Relaxed structures: Fm-3m AgBr(100) on Fm-3m BaTe(100)

8 cells of AgBr(100) on 5 of BaTe(100), with [010] along [01-3]; the film is strained by −3.3% and −3.3% in the plane and +3.6% along its normal. The learned potential PET-MAD placed the film on the substrate, for up to three pairs of terminations. DFT then relaxed up to 6 Å on each side of the interface, with the rest of the substrate held and the rest of the film rigid, and the same atoms of each slab alone.

The interface (64 Ag, 30 Ba, 64 Br and 30 Te atoms), relaxed in r2SCAN+rVV10:
188
Lattice="4.9642 9.9285 0 -9.9285 4.9642 0 0 0 56" pbc="T T F"
Te -9.924 4.969 6.944
Te -4.959 4.969 6.944
Te 0.005 4.969 6.944
Te -4.959 9.933 6.944
Te 0.005 9.933 6.944
Ba -2.476 2.485 7.023
Ba -7.44 7.449 7.023
Ba -2.476 7.449 7.023
Ba 2.488 7.449 7.023
Ba -2.476 12.414 7.023
Te -2.478 2.489 10.445
Ba -9.922 4.97 10.425
Ba -4.958 4.97 10.425
Ba 0.006 4.97 10.425
Te -7.443 7.453 10.445
Te -2.478 7.453 10.445
Te 2.486 7.453 10.445
Ba -4.958 9.934 10.425
Ba 0.007 9.934 10.425
Te -2.478 12.417 10.445
Te 0 0 13.947
Ba -2.482 2.482 13.947
Te -4.964 4.964 13.947
Te 0 4.964 13.947
Ba -7.446 7.446 13.947
Ba -2.482 7.446 13.947
Ba 2.482 7.446 13.947
Te -4.964 9.928 13.947
Te 0 9.928 13.947
Ba -2.482 12.411 13.947
Ba 0 0 17.457
Te -2.482 2.482 17.457
Ba -4.964 4.964 17.457
Ba 0 4.964 17.457
Te -7.446 7.446 17.457
Te -2.482 7.446 17.457
Te 2.482 7.446 17.457
Ba -4.964 9.928 17.457
Ba 0 9.928 17.457
Te -2.482 12.411 17.457
Ba -2.492 2.477 20.878
Ba -2.487 7.456 20.935
Ba 2.473 7.46 20.885
Ba -2.475 12.417 20.905
Te -4.964 4.971 21.037
Te -0.001 4.964 20.986
Ba -7.448 7.429 20.974
Te -4.977 9.927 20.994
Te 4.964 9.927 21.021
Te -0.006 9.93 21.053
Te -2.448 2.489 24.207
Te 2.464 7.422 24.24
Te -2.506 12.377 24.269
Te -2.487 7.455 24.359
Ba -0.004 4.94 24.525
Te -7.443 7.425 24.469
Ba -5.01 9.941 24.544
Ba -4.953 4.926 24.727
Ba 4.95 9.925 24.672
Ba 0.043 9.942 24.776
Ag -2.056 2.694 26.877
Ag 2.154 6.951 26.878
Ag -2.942 8.119 26.936
Ag -2.523 12.761 26.918
Ag -7.38 7.545 27.231
Br 2.763 9.797 27.448
Br -4.687 2.834 27.574
Br 0.008 3.954 27.831
Br -6.095 10.105 27.834
Br -8.582 4.997 27.909
Br -4.784 6.348 27.853
Br -0.256 7.582 27.856
Ag -5.234 12.69 28.115
Ag -2.249 5.478 28.152
Br -2.573 10.427 28.202
Ag 0.296 10.272 28.572
Br -7.469 7.543 30.433
Ag 2.407 8.729 30.534
Ag -1.214 7.113 30.716
Ag -3.818 2.236 30.76
Br -2.583 4.731 30.836
Br -1.28 1.207 30.885
Br -6.289 3.429 30.923
Ag 0.021 3.738 30.913
Ag -5.248 5.934 30.855
Br 1.405 6.189 30.916
Ag -5.987 9.887 30.869
Br -5.004 12.524 30.87
Ag -8.562 5.098 30.952
Br -3.747 8.276 30.978
Ag -2.789 10.888 31.002
Br -0.162 9.682 31.118
Ag -1.259 1.082 33.851
Br -3.741 2.323 33.851
Ag -6.223 3.564 33.851
Br -0.018 3.564 33.851
Br -8.705 4.805 33.851
Ag -2.5 4.805 33.851
Br -4.982 6.046 33.851
Ag 1.223 6.046 33.851
Ag -7.464 7.287 33.851
Br -1.259 7.287 33.851
Ag -3.741 8.529 33.851
Br 2.464 8.529 33.851
Br -6.223 9.77 33.851
Ag -0.018 9.77 33.851
Br -2.5 11.011 33.851
Ag -4.982 12.252 33.851
Br -1.259 1.082 36.823
Ag -3.741 2.323 36.823
Br -6.223 3.564 36.823
Ag -0.018 3.564 36.823
Ag -8.705 4.805 36.823
Br -2.5 4.805 36.823
Ag -4.982 6.046 36.823
Br 1.223 6.046 36.823
Br -7.464 7.287 36.823
Ag -1.259 7.287 36.823
Br -3.741 8.529 36.823
Ag 2.464 8.529 36.823
Ag -6.223 9.77 36.823
Br -0.018 9.77 36.823
Ag -2.5 11.011 36.823
Br -4.982 12.252 36.823
Ag -1.259 1.082 39.796
Br -3.741 2.323 39.796
Ag -6.223 3.564 39.796
Br -0.018 3.564 39.796
Br -8.705 4.805 39.796
Ag -2.5 4.805 39.796
Br -4.982 6.046 39.796
Ag 1.223 6.046 39.796
Ag -7.464 7.287 39.796
Br -1.259 7.287 39.796
Ag -3.741 8.529 39.796
Br 2.464 8.529 39.796
Br -6.223 9.77 39.796
Ag -0.018 9.77 39.796
Br -2.5 11.011 39.796
Ag -4.982 12.252 39.796
Br -1.259 1.082 42.768
Ag -3.741 2.323 42.768
Br -6.223 3.564 42.768
Ag -0.018 3.564 42.768
Ag -8.705 4.805 42.768
Br -2.5 4.805 42.768
Ag -4.982 6.046 42.768
Br 1.223 6.046 42.768
Br -7.464 7.287 42.768
Ag -1.259 7.287 42.768
Br -3.741 8.529 42.768
Ag 2.464 8.529 42.768
Ag -6.223 9.77 42.768
Br -0.018 9.77 42.768
Ag -2.5 11.011 42.768
Br -4.982 12.252 42.768
Br -3.74 2.309 45.674
Br -0.017 3.55 45.674
Br -8.704 4.791 45.674
Br -4.981 6.032 45.674
Br -1.258 7.273 45.674
Br 2.465 8.514 45.674
Br -6.222 9.755 45.674
Br -2.499 10.996 45.674
Ag -1.26 1.066 46.194
Ag -6.224 3.548 46.194
Ag -2.501 4.789 46.194
Ag 1.223 6.03 46.194
Ag -7.465 7.271 46.194
Ag -3.742 8.512 46.194
Ag -0.019 9.753 46.194
Ag -4.983 12.235 46.194
Ag -3.763 2.36 48.47
Ag -0.04 3.601 48.47
Ag -8.727 4.842 48.47
Ag -5.004 6.083 48.47
Ag -1.281 7.324 48.47
Ag 2.443 8.565 48.47
Ag -6.245 9.806 48.47
Ag -2.522 11.047 48.47
Br -1.278 1.116 49.042
Br -6.242 3.598 49.042
Br -2.519 4.839 49.042
Br 1.204 6.08 49.042
Br -7.483 7.321 49.042
Br -3.76 8.562 49.042
Br -0.037 9.803 49.042
Br -5.001 12.285 49.042

The strained slab of Fm-3m AgBr(100) alone (64 Ag and 64 Br atoms), relaxed in r2SCAN+rVV10:
128
Lattice="4.9642 9.9285 0 -9.9285 4.9642 0 0 0 34.56" pbc="T T F"
Br -4.108 3.056 6.598
Br -0.366 4.239 6.603
Br -8.827 5.551 6.591
Br -5.127 6.852 6.594
Br -1.378 8.036 6.586
Br 2.325 9.337 6.594
Br -6.591 10.5 6.588
Br -2.848 11.68 6.587
Ag -1.539 1.885 7.263
Ag -6.477 4.37 7.257
Ag -2.755 5.622 7.256
Ag 0.973 6.858 7.258
Ag -7.752 8.094 7.262
Ag -4.023 9.325 7.25
Ag -0.298 10.573 7.254
Ag -5.236 13.061 7.252
Ag -3.708 2.247 9.345
Ag -4.955 5.966 9.34
Ag 2.494 8.452 9.339
Ag -6.189 9.693 9.333
Ag 0.015 3.492 9.39
Ag -8.677 4.726 9.359
Ag -1.231 7.21 9.356
Ag -2.467 10.933 9.357
Br -1.225 1.03 9.916
Br -6.21 3.5 9.914
Br -2.492 4.748 9.91
Br 1.24 5.987 9.913
Br -7.425 7.232 9.908
Br -3.709 8.477 9.911
Br 0.019 9.714 9.907
Br -4.972 12.192 9.907
Ag -1.255 1.08 12.819
Br -3.737 2.321 12.819
Ag -6.219 3.562 12.819
Br -0.014 3.562 12.819
Br -8.701 4.803 12.819
Ag -2.496 4.803 12.819
Br -4.978 6.044 12.819
Ag 1.227 6.044 12.819
Ag -7.46 7.285 12.819
Br -1.255 7.285 12.819
Ag -3.737 8.526 12.819
Br 2.468 8.526 12.819
Br -6.219 9.767 12.819
Ag -0.014 9.767 12.819
Br -2.496 11.008 12.819
Ag -4.978 12.249 12.819
Br -1.255 1.08 15.792
Ag -3.737 2.321 15.792
Br -6.219 3.562 15.792
Ag -0.014 3.562 15.792
Ag -8.701 4.803 15.792
Br -2.496 4.803 15.792
Ag -4.978 6.044 15.792
Br 1.227 6.044 15.792
Br -7.46 7.285 15.792
Ag -1.255 7.285 15.792
Br -3.737 8.526 15.792
Ag 2.468 8.526 15.792
Ag -6.219 9.767 15.792
Br -0.014 9.767 15.792
Ag -2.496 11.008 15.792
Br -4.978 12.249 15.792
Ag -1.255 1.08 18.764
Br -3.737 2.321 18.764
Ag -6.219 3.562 18.764
Br -0.014 3.562 18.764
Br -8.701 4.803 18.764
Ag -2.496 4.803 18.764
Br -4.978 6.044 18.764
Ag 1.227 6.044 18.764
Ag -7.46 7.285 18.764
Br -1.255 7.285 18.764
Ag -3.737 8.526 18.764
Br 2.468 8.526 18.764
Br -6.219 9.767 18.764
Ag -0.014 9.767 18.764
Br -2.496 11.008 18.764
Ag -4.978 12.249 18.764
Br -1.255 1.08 21.737
Ag -3.737 2.321 21.737
Br -6.219 3.562 21.737
Ag -0.014 3.562 21.737
Ag -8.701 4.803 21.737
Br -2.496 4.803 21.737
Ag -4.978 6.044 21.737
Br 1.227 6.044 21.737
Br -7.46 7.285 21.737
Ag -1.255 7.285 21.737
Br -3.737 8.526 21.737
Ag 2.468 8.526 21.737
Ag -6.219 9.767 21.737
Br -0.014 9.767 21.737
Ag -2.496 11.008 21.737
Br -4.978 12.249 21.737
Br -3.736 2.306 24.642
Br -0.013 3.547 24.642
Br -8.701 4.788 24.642
Br -4.978 6.029 24.642
Br -1.254 7.27 24.642
Br 2.469 8.511 24.642
Br -6.219 9.752 24.642
Br -2.495 10.993 24.642
Ag -1.256 1.063 25.163
Ag -6.22 3.545 25.163
Ag -2.497 4.786 25.163
Ag 1.226 6.027 25.163
Ag -7.461 7.269 25.163
Ag -3.738 8.51 25.163
Ag -0.015 9.751 25.163
Ag -4.979 12.233 25.163
Ag -3.759 2.357 27.439
Ag -0.036 3.598 27.439
Ag -8.723 4.839 27.439
Ag -5 6.08 27.439
Ag -1.277 7.321 27.439
Ag 2.446 8.562 27.439
Ag -6.241 9.803 27.439
Ag -2.518 11.044 27.439
Br -1.274 1.113 28.011
Br -6.239 3.595 28.011
Br -2.516 4.836 28.011
Br 1.208 6.077 28.011
Br -7.48 7.319 28.011
Br -3.757 8.56 28.011
Br -0.033 9.801 28.011
Br -4.998 12.283 28.011
